Relaxed structures: Cr3Si on GaP(110)

The contact is strained to fit the semiconductor's face, in one or more orientations, and the learned potential PET-MAD chose the terminations. DFT then relaxed each cell, with the semiconductor's middle held.

A periodic cell with two interfaces (Cr72Ga51P51Si18), relaxed in r2SCAN:
192
Lattice="7.7075 0 0 0 10.9 0 -1.1649 -3.7396 36.1049" pbc="T T T"
Ga 1.927 2.725 0
Ga 5.781 2.725 0
P 0 4.088 0
P 3.854 4.088 0
Ga 1.927 8.175 0
Ga 5.781 8.175 0
P 0 9.537 0
P 3.854 9.537 0
Ga 0 0 1.927
Ga 3.854 0 1.927
P 1.927 1.362 1.927
P 5.781 1.362 1.927
Ga 0 5.45 1.927
Ga 3.854 5.45 1.927
P 1.927 6.812 1.927
P 5.781 6.812 1.927
Ga 1.927 2.725 3.854
Ga 5.781 2.725 3.854
P 0 4.087 3.854
P 3.854 4.087 3.854
Ga 1.927 8.175 3.854
Ga 5.781 8.175 3.854
P 0 9.537 3.854
P 3.854 9.537 3.854
Ga 0.009 0.043 5.728
P 1.929 6.756 5.73
Ga 3.851 0.029 5.803
P 1.924 1.404 5.849
P 5.78 1.388 5.786
Ga -0.025 5.439 5.785
Ga 3.849 5.413 5.783
P 5.76 6.795 5.754
P 0.065 9.449 7.527
Ga 2.002 8.144 7.594
Ga 5.775 8.187 7.642
Ga 5.756 2.726 7.744
P 3.816 4.07 7.737
P 3.85 9.55 7.729
Ga 1.864 2.769 7.835
P -0.053 4.131 7.753
Ga 0.07 -0.003 9.297
P 5.734 1.119 9.464
Ga 3.84 5.497 9.598
Ga 0.046 5.573 9.63
P 1.939 6.937 9.582
P 5.759 6.854 9.578
Ga 4.065 -0.559 9.989
P 1.523 1.72 9.983
P 7.256 9.506 11.245
Ga 5.236 8.275 11.434
Ga 1.698 8.29 11.529
Ga 3.063 1.19 11.621
Ga 6.59 1.266 11.629
P 0.289 4.717 11.823
P 4.131 4.699 11.815
Cr 1.004 2.539 12.404
Cr 3.539 -1.108 12.464
Cr 1.006 -0.268 12.522
Cr 6.001 3.444 12.616
Cr 6.078 6.027 12.575
Cr 3.441 6.844 12.626
Cr 6.077 -0.69 13.325
Cr -0.328 8.297 13.307
Cr 4.821 1.107 13.426
Cr 3.54 2.964 13.376
Cr 2.226 4.707 13.356
Cr 0.933 6.527 13.393
Cr -0.284 1.573 14.004
Cr 4.785 7.897 13.986
Cr 2.245 8.838 14.02
Cr 2.254 0.661 14.059
Cr -0.37 4.243 14.098
Cr 4.833 5.229 14.119
Si 0.311 -0.72 14.842
Si 4.151 -0.74 14.865
Si 1.578 2.903 14.878
Si 5.458 2.918 14.928
Si 6.728 6.546 14.898
Si 2.88 6.56 14.926
Cr 6.103 0.641 15.677
Cr 3.52 1.551 15.689
Cr 3.504 4.271 15.728
Cr 0.959 5.185 15.71
Cr 0.951 7.923 15.683
Cr 6.091 8.82 15.66
Cr 2.23 -0.72 16.453
Cr 0.949 1.095 16.455
Cr -0.33 2.903 16.48
Cr 6.089 4.736 16.479
Cr 4.811 6.559 16.468
Cr 3.521 8.376 16.456
Cr -0.341 -1.181 17.237
Cr 4.813 -0.258 17.25
Cr 4.803 2.457 17.275
Cr 2.241 3.373 17.264
Cr 2.224 6.094 17.276
Cr -0.328 7.012 17.264
Si 2.87 1.09 18.057
Si 6.732 1.089 18.062
Si 0.301 4.733 18.073
Si 4.168 4.745 18.08
Si 1.589 8.367 18.066
Si 5.454 8.371 18.058
Cr 3.514 -1.182 18.86
Cr 0.951 -0.269 18.87
Cr 0.935 2.455 18.875
Cr 6.092 3.369 18.877
Cr 6.093 6.098 18.879
Cr 3.53 7.019 18.887
Cr 3.516 2.909 19.644
Cr 6.093 -0.727 19.661
Cr 4.801 1.104 19.657
Cr 2.223 4.733 19.657
Cr 0.953 6.548 19.674
Cr -0.337 8.365 19.679
Cr 2.237 -2.084 20.443
Cr 2.235 0.652 20.435
Cr -0.339 1.554 20.429
Cr -0.346 4.279 20.46
Cr 4.813 5.187 20.452
Cr 4.815 7.908 20.452
Si 4.174 -0.705 21.213
Si 1.577 2.911 21.228
Si 0.291 -0.728 21.256
Si 5.411 2.897 21.257
Si 2.861 6.521 21.263
Si 6.74 6.544 21.265
Cr 3.469 4.243 22.015
Cr 6.145 -2.066 22.13
Cr 6.036 0.629 22.069
Cr 3.531 1.606 22.081
Cr 0.959 5.196 22.111
Cr 0.953 7.902 22.075
Cr 3.535 8.372 22.698
Cr 2.242 -0.695 22.754
Cr 0.934 1.068 22.793
Cr -0.364 2.88 22.766
Cr 6.096 4.669 22.817
Cr 4.804 6.582 22.785
Cr 4.713 -0.193 23.534
Cr 2.176 3.211 23.582
Cr -0.341 6.966 23.6
Cr -0.257 -1.1 23.722
Cr 2.327 6.109 23.714
Cr 4.866 2.605 23.801
P 4.017 4.696 24.184
P 2.835 1.028 24.288
P 6.709 1.064 24.315
Ga 1.763 -2.494 24.464
Ga 5.324 -2.391 24.483
Ga 0.411 4.654 24.59
P 5.929 5.801 24.92
P 0.347 -1.946 26.191
Ga 2.756 6.74 26.17
P 4.719 2.987 26.405
Ga 2.746 1.772 26.543
P 0.824 3.196 26.48
Ga 6.67 1.766 26.596
P 4.519 -2.559 26.654
Ga 6.586 7.248 26.797
Ga 0.773 -0.992 28.346
Ga 4.644 4.43 28.292
Ga 4.62 -0.992 28.396
P 2.688 0.346 28.401
P 6.566 0.338 28.44
P 2.705 5.8 28.358
Ga 0.843 4.413 28.473
P 6.614 5.727 28.517
P 0.787 -2.378 30.283
P 4.631 -2.363 30.326
Ga 2.709 1.707 30.333
Ga 6.525 1.724 30.339
P 4.613 3.099 30.285
Ga 2.718 7.164 30.303
P 0.774 3.038 30.359
Ga 6.559 7.179 30.361
Ga 0.762 -1.015 32.251
Ga 4.616 -1.015 32.251
P 2.689 0.348 32.251
P 6.543 0.348 32.251
Ga 0.762 4.435 32.251
Ga 4.616 4.435 32.251
P 2.689 5.798 32.251
P 6.543 5.798 32.251
P 0.762 -2.377 34.178
P 4.616 -2.377 34.178
Ga 2.689 1.71 34.178
Ga 6.543 1.71 34.178
P 0.762 3.073 34.178
P 4.616 3.073 34.178
Ga 2.689 7.16 34.178
Ga 6.543 7.16 34.178
